Relaxed structures from a DFT study of an ordered monolayer of the silanetriol C8H20O3Si (O-H* + R-Si(OH)3 → O-Si(OH)2R* + H2O, R = octyl) on α-cristobalite SiO2(101) with 4.9 single silanols per nm²

They can include metastable forms, forms that only their symmetry keeps from distorting, and reference structures, such as a clean host or a free molecule. Many lattices were held, and may come from another functional. Learned potentials proposed many of the starting structures, and made any amorphous part.

A slab (16 C, 40 H, 20 O and 10 Si atoms), relaxed in rev-vdW-DF2 with the first 10 atoms held:
86
Lattice="3.7273 -3.173 0 5.4021 6.3459 0 0 0 42" pbc="T T F"
H 7.08 2.814 1
H 1.73 0.184 1.474
O 5.86 1.102 2.332
Si 6.589 2.542 2.355
Si 2.254 0.294 2.843
O 5.539 3.691 2.774
O 3.727 -0.357 2.898
Si 5.232 0.017 3.345
O 2.383 1.84 3.29
O 7.806 2.577 3.414
O 1.286 -0.493 3.896
Si 5.379 4.89 3.86
O 5.244 0.627 4.864
O 5.194 4.255 5.339
Si 4.842 0.333 6.416
O 4.212 -1.154 6.531
O 7.455 3.701 6.681
Si 5.964 4.338 6.771
O 3.724 1.398 6.93
O 0.707 -0.47 7.287
Si 3.487 -2.319 7.389
O 6.157 0.475 7.373
O 5.084 3.484 7.821
Si 3.66 2.716 7.892
O 3.28 -1.919 8.966
O 3.391 2.355 9.461
H 2.085 -0.476 9.655
H 5.623 -0.045 10.059
O 4.529 5.269 10.091
Si 3.721 -2.843 10.305
O 1.606 0.065 10.318
H 5.01 4.417 10.283
O 4.788 0.267 10.479
H 6.582 2.482 10.454
Si 4.374 1.822 10.722
O 5.689 2.832 10.728
C 3.214 -2.114 11.931
H 7.536 4.452 11.885
H 3.722 -1.151 12.094
H 2.509 1.471 12.246
C 3.447 2.05 12.308
H 3.148 3.113 12.387
H 4.716 5.444 12.885
C 8.894 3.262 13.095
H 0.853 -0.087 13.192
H 4.564 0.585 13.47
C 4.243 1.64 13.558
H 5.172 2.239 13.631
H 7.25 3.926 14.333
C 8.345 3.782 14.425
H 3.367 -1.559 14.624
H 2.479 1.237 14.739
C 3.425 1.807 14.841
H 3.129 2.869 14.951
H 4.494 5.03 15.413
C 8.643 2.864 15.61
H 0.61 -0.451 15.698
H 4.466 0.29 15.981
C 4.152 1.345 16.104
H 5.087 1.929 16.23
C 8.093 3.395 16.934
H 6.994 3.517 16.852
H 3.096 -1.935 17.114
H 2.352 0.907 17.22
C 3.295 1.473 17.364
H 2.995 2.531 17.497
H 4.286 4.659 17.955
C 8.418 2.504 18.132
H 5.789 5.557 18.212
H 4.291 -0.079 18.497
C 3.99 0.979 18.632
H 4.931 1.546 18.781
H 6.77 3.149 19.373
C 7.868 3.042 19.453
H 2.859 -2.282 19.618
H 2.182 0.536 19.731
C 3.121 1.102 19.884
H 2.82 2.159 20.014
H 4.089 4.31 20.517
C 8.215 2.157 20.651
H 5.58 5.244 20.777
H 4.097 -0.458 21.058
C 3.822 0.607 21.149
H 4.75 1.173 21.334
H 7.798 2.559 21.588
H 3.181 0.713 22.038

A slab (16 C, 40 H, 20 O and 10 Si atoms), relaxed in rev-vdW-DF2 with the first 10 atoms held:
86
Lattice="3.7273 -3.173 0 5.4021 6.3459 0 0 0 42" pbc="T T F"
H 7.08 2.814 1
H 1.73 0.184 1.474
O 5.86 1.102 2.332
Si 6.589 2.542 2.355
Si 2.254 0.294 2.843
O 5.539 3.691 2.774
O 3.727 -0.357 2.898
Si 5.232 0.017 3.345
O 2.383 1.84 3.29
O 7.806 2.577 3.414
O 1.289 -0.491 3.895
Si 5.383 4.892 3.86
O 5.215 0.606 4.872
O 5.21 4.275 5.345
Si 4.714 0.314 6.394
O 4.056 -1.164 6.501
O 3.596 1.409 6.846
Si 5.874 4.36 6.83
O 7.344 3.67 6.877
O 0.633 -0.45 7.35
O 5.974 0.438 7.421
Si 3.412 -2.301 7.469
O 4.881 3.541 7.793
Si 3.518 2.687 7.855
O 3.389 -1.864 9.046
O 3.36 2.208 9.409
H 1.284 0.41 9.798
H 4.556 0.907 10.066
H 6.6 2.95 10.17
O 6.396 3.926 10.151
H 4.72 4.492 10.283
Si 2.386 -1.538 10.363
O 1.944 0.028 10.411
O 7.466 1.453 10.426
O 5.055 0.332 10.687
Si 2.925 3.199 10.695
C 3.192 -1.989 11.973
H 8.857 3.285 11.95
H 4.138 -1.435 12.077
H 4.484 2.309 12.332
C 3.385 2.431 12.315
H 2.97 1.408 12.355
H 6.74 4.065 13.09
C 2.28 -1.705 13.18
H 1.985 -0.639 13.19
H 5.56 0.189 13.528
H 7.074 1.102 13.482
C 2.933 3.248 13.535
C 2.958 -2.048 14.507
H 8.635 3.225 14.511
H 3.914 -1.49 14.575
H 2.957 1.569 14.895
H 4.469 2.487 14.852
C 3.367 2.599 14.85
C 2.107 -1.732 15.737
H 1.807 -0.666 15.711
H 6.566 4.031 15.696
H 5.56 0.325 16.086
H 7.088 1.221 16.062
C 2.934 3.37 16.095
C 2.829 -2.021 17.052
H 3.775 -1.442 17.079
H 8.529 3.258 17.082
H 2.906 1.673 17.435
H 4.453 2.531 17.386
C 3.356 2.686 17.395
C 2.004 -1.69 18.296
H 1.691 -0.627 18.257
H 6.47 4.062 18.286
H 7.152 1.298 18.615
H 5.598 0.453 18.661
C 2.966 3.462 18.652
C 2.754 -1.948 19.604
H 3.683 -1.345 19.612
H 8.48 3.34 19.633
H 4.478 2.58 19.92
C 3.387 2.764 19.947
H 2.911 1.765 19.99
C 1.921 -1.629 20.845
H 1.615 -0.569 20.855
H 6.404 4.106 20.873
C 6.756 0.389 21.201
H 7.247 1.377 21.193
H 5.668 0.56 21.265
H 2.481 -1.825 21.773
H 3.342 3.04 22.119

A slab (16 C, 40 H, 20 O and 10 Si atoms), relaxed in rev-vdW-DF2 with the first 10 atoms held:
86
Lattice="3.7273 -3.173 0 5.4021 6.3459 0 0 0 42" pbc="T T F"
H 7.08 2.814 1
H 1.73 0.184 1.474
O 5.86 1.102 2.332
Si 6.589 2.542 2.355
Si 2.254 0.294 2.843
O 5.539 3.691 2.774
O 3.727 -0.357 2.898
Si 5.232 0.017 3.345
O 2.383 1.84 3.29
O 7.806 2.577 3.414
O 1.289 -0.494 3.895
Si 5.381 4.889 3.864
O 5.224 0.634 4.861
O 5.2 4.262 5.347
O 4.126 -1.201 6.423
Si 4.749 0.292 6.38
O 7.376 3.672 6.822
Si 5.898 4.344 6.819
O 3.626 1.357 6.901
O 0.636 -0.471 7.343
Si 3.447 -2.299 7.423
O 6.026 0.425 7.39
O 4.939 3.496 7.809
Si 3.554 2.675 7.854
O 3.403 -1.741 8.94
O 3.335 2.22 9.425
H 2.345 0.692 9.803
H 4.675 1.058 9.998
O 6.585 3.807 10.202
H 5.665 4.179 10.184
Si 2.504 -1.53 10.321
O 1.925 -0.004 10.348
H 7.158 2.295 10.354
O 3.903 4.582 10.457
O 5.084 0.444 10.644
Si 2.95 3.266 10.716
C 3.354 -2.026 11.894
H 4.372 -1.617 11.916
H 8.873 3.221 11.891
H 3.085 1.325 12.15
C 3.239 2.404 12.329
H 5.425 2.382 12.437
H 2.403 2.72 12.982
C 4.561 2.611 13.086
H 6.955 4.367 13.138
C 2.588 -1.587 13.153
H 2.49 -0.486 13.174
H 4.672 3.671 13.383
H 4.455 0.66 13.978
C 4.588 1.705 14.318
C 3.284 -2.057 14.433
H 4.361 -1.798 14.379
H 8.652 3.182 14.478
H 6.738 1.58 14.575
H 3.699 1.927 14.942
C 5.838 1.785 15.189
H 5.964 2.812 15.58
C 2.691 -1.475 15.715
H 2.802 -0.373 15.707
H 7.002 4.683 15.742
H 5.668 -0.231 15.936
C 5.77 0.791 16.349
H 4.172 3.832 16.735
H 4.428 -1.86 16.949
H 4.841 0.973 16.925
C 3.337 -2.046 16.977
H 8.629 3.199 16.975
C 6.962 0.828 17.302
H 7.05 1.84 17.743
H 3.008 1.965 17.98
C 2.762 -1.475 18.271
H 2.893 -0.374 18.275
H 7.069 4.702 18.298
C 3.122 2.971 18.426
H 5.256 2.787 18.85
H 5.916 -0.015 18.99
C 4.311 2.979 19.385
C 3.4 -2.064 19.529
H 4.497 -1.94 19.47
H 8.625 3.19 19.546
H 4.409 3.957 19.885
H 4.204 2.212 20.169
C 2.877 -1.435 20.819
H 3.053 -0.346 20.828
H 7.193 4.753 20.927
H 3.368 -1.862 21.707

A slab (8 C, 22 H, 18 O and 9 Si atoms), relaxed in rev-vdW-DF2 with the first 10 atoms held:
57
Lattice="3.7273 -3.173 0 5.4021 6.3459 0 0 0 42" pbc="T T F"
H 7.08 2.814 1
H 1.73 0.184 1.474
O 5.86 1.102 2.332
Si 6.589 2.542 2.355
Si 2.254 0.294 2.843
O 5.539 3.691 2.774
O 3.727 -0.357 2.898
Si 5.232 0.017 3.345
O 2.383 1.84 3.29
O 7.806 2.577 3.414
O 1.285 -0.494 3.896
Si 5.379 4.885 3.866
O 5.234 0.679 4.838
O 5.206 4.241 5.35
Si 4.759 0.45 6.376
O 4.064 -1.017 6.46
Si 5.906 4.409 6.815
O 3.687 1.578 6.851
O 7.383 3.725 6.86
O 0.715 -0.36 7.166
Si 3.482 -2.231 7.363
O 6.042 0.59 7.368
Si 3.548 2.838 7.89
O 4.934 3.701 7.907
O 3.552 -1.899 8.946
O 3.144 2.391 9.406
H 1.357 0.085 9.487
H 3.667 1.653 9.841
H 5.279 -0.051 10.151
Si 3.222 -1.04 10.327
O 1.732 -0.385 10.257
O 4.343 0.197 10.366
H 8.132 2.37 10.788
H 6.745 3.195 11.524
C 7.809 2.934 11.682
C 3.248 -2.129 11.818
H 3.679 3.353 11.934
H 4.292 -2.392 12.054
H 2.876 -1.519 12.663
H 6.05 1.002 12.722
C 3.395 3.922 12.841
C 7.946 2.034 12.911
H 5.288 4.95 13.044
H 2.905 1.181 13.183
H 7.656 2.605 13.816
H 5.361 -1.076 14.006
C 2.695 1.79 14.085
C 3.577 3.038 14.076
H 4.641 2.739 14.157
H 2.025 -0.924 14.565
H 3.359 3.636 14.983
C 2.878 0.933 15.339
C 1.903 -0.24 15.421
H 0.858 0.112 15.412
H 3.92 0.561 15.377
H 2.753 1.576 16.231
H 2.053 -0.83 16.339

A slab (8 C, 22 H, 18 O and 9 Si atoms), relaxed in rev-vdW-DF2 with the first 10 atoms held:
57
Lattice="3.7273 -3.173 0 5.4021 6.3459 0 0 0 42" pbc="T T F"
H 7.08 2.814 1
H 1.73 0.184 1.474
O 5.86 1.102 2.332
Si 6.589 2.542 2.355
Si 2.254 0.294 2.843
O 5.539 3.691 2.774
O 3.727 -0.357 2.898
Si 5.232 0.017 3.345
O 2.383 1.84 3.29
O 7.806 2.577 3.414
O 1.285 -0.494 3.897
Si 5.379 4.885 3.865
O 5.233 0.677 4.839
O 5.208 4.243 5.35
Si 4.801 0.43 6.387
O 4.138 -1.05 6.484
O 7.429 3.711 6.785
Si 5.947 4.383 6.799
O 3.723 1.536 6.897
O 0.747 -0.393 7.192
O 6.111 0.585 7.342
Si 3.508 -2.26 7.358
Si 3.598 2.826 7.898
O 5.006 3.648 7.902
O 3.494 -1.945 8.94
H 1.397 -0.07 9.425
O 3.274 2.365 9.431
H 2.422 2.691 9.843
H 4.208 0.971 10.13
Si 3.276 -1.065 10.329
O 1.809 -0.339 10.267
O 4.514 0.051 10.351
H 8.247 2.336 10.811
H 6.832 3.136 11.52
C 7.9 2.901 11.696
C 3.308 -2.143 11.828
H 3.843 3.311 11.961
H 4.355 -2.377 12.078
H 2.911 -1.534 12.663
H 6.174 0.932 12.701
C 8.036 2.014 12.934
C 3.52 3.881 12.854
H 5.381 4.96 13.091
H 3.054 1.136 13.221
H 7.711 2.584 13.828
H 1.756 2.052 14
C 2.818 1.757 14.108
C 3.687 3.014 14.103
H 4.752 2.727 14.211
H 2.176 -0.964 14.621
H 3.442 3.62 14.997
H 0.971 0.075 15.408
H 4.025 0.564 15.448
C 2.981 0.922 15.38
C 2.019 -0.262 15.457
H 2.827 1.577 16.257
H 2.148 -0.828 16.393

A slab (8 C, 22 H, 18 O and 9 Si atoms), relaxed in rev-vdW-DF2 with the first 10 atoms held:
57
Lattice="3.7273 -3.173 0 5.4021 6.3459 0 0 0 42" pbc="T T F"
H 7.08 2.814 1
H 1.73 0.184 1.474
O 5.86 1.102 2.332
Si 6.589 2.542 2.355
Si 2.254 0.294 2.843
O 5.539 3.691 2.774
O 3.727 -0.357 2.898
Si 5.232 0.017 3.345
O 2.383 1.84 3.29
O 7.806 2.577 3.414
O 1.285 -0.497 3.897
Si 5.376 4.886 3.863
O 5.26 0.659 4.849
O 5.178 4.249 5.346
O 4.19 -1.146 6.422
Si 4.845 0.341 6.391
O 7.425 3.684 6.688
Si 5.937 4.338 6.784
O 3.748 1.413 6.934
Si 3.485 -2.3 7.316
O 0.712 -0.452 7.251
O 6.144 0.462 7.367
Si 3.64 2.714 7.922
O 5.041 3.551 7.882
O 3.363 -1.906 8.87
H 1.401 -0.062 9.338
O 3.283 2.329 9.465
H 3.753 1.554 9.88
H 5.357 -0.325 10.22
O 1.837 -0.161 10.204
Si 3.18 -1.102 10.304
O 4.437 -0.021 10.427
H 6.433 3.345 10.876
H 8.986 3.159 11.468
C 2.947 -2.314 11.687
C 6.879 3.602 11.857
H 4.655 2.059 12.204
H 6.29 4.457 12.233
H 7.156 1.512 12.339
H 3.331 -1.888 12.629
C 6.704 2.41 12.801
C 5.238 2.136 13.141
H 5.436 0 13.411
H 2.983 0.496 13.355
H 7.27 2.592 13.736
H 4.826 3.003 13.691
C 5.025 0.866 13.964
C 3.557 0.6 14.298
H 1.333 -1.113 14.46
H 3.836 -1.511 14.679
H 3.129 1.48 14.816
H 5.609 0.935 14.904
C 3.346 -0.645 15.161
C 1.871 -0.964 15.411
H 1.373 -0.14 15.947
H 7.15 4.468 16.012
H 3.866 -0.508 16.127
